Relaxed surfaces of Ta2Al4C5 (R-3m)

Miller indices refer to the conventional cell with roughly a = 3.3 Å, c = 40.4 Å. A slab's termination, or an adsorbate's site, needn't be the most stable one. Unless it was free, the lattice is the bulk crystal's, which may come from another functional.

A (0001) slab (4 Al, 5 C and 2 Ta atoms), relaxed in r2SCAN:
11
Lattice="3.2623 0 0 -1.6312 2.8253 0 0 0 26.4291" pbc="T T F"
Al 0 0 7.534
C 0 1.884 7.771
Al 0 1.884 9.709
C 0 0 10.634
Ta 1.631 0.942 12.019
C 0 1.884 13.215
Ta 0 0 14.41
C 1.631 0.942 15.795
Al 0 1.884 16.72
C 0 1.884 18.658
Al 1.631 0.942 18.895
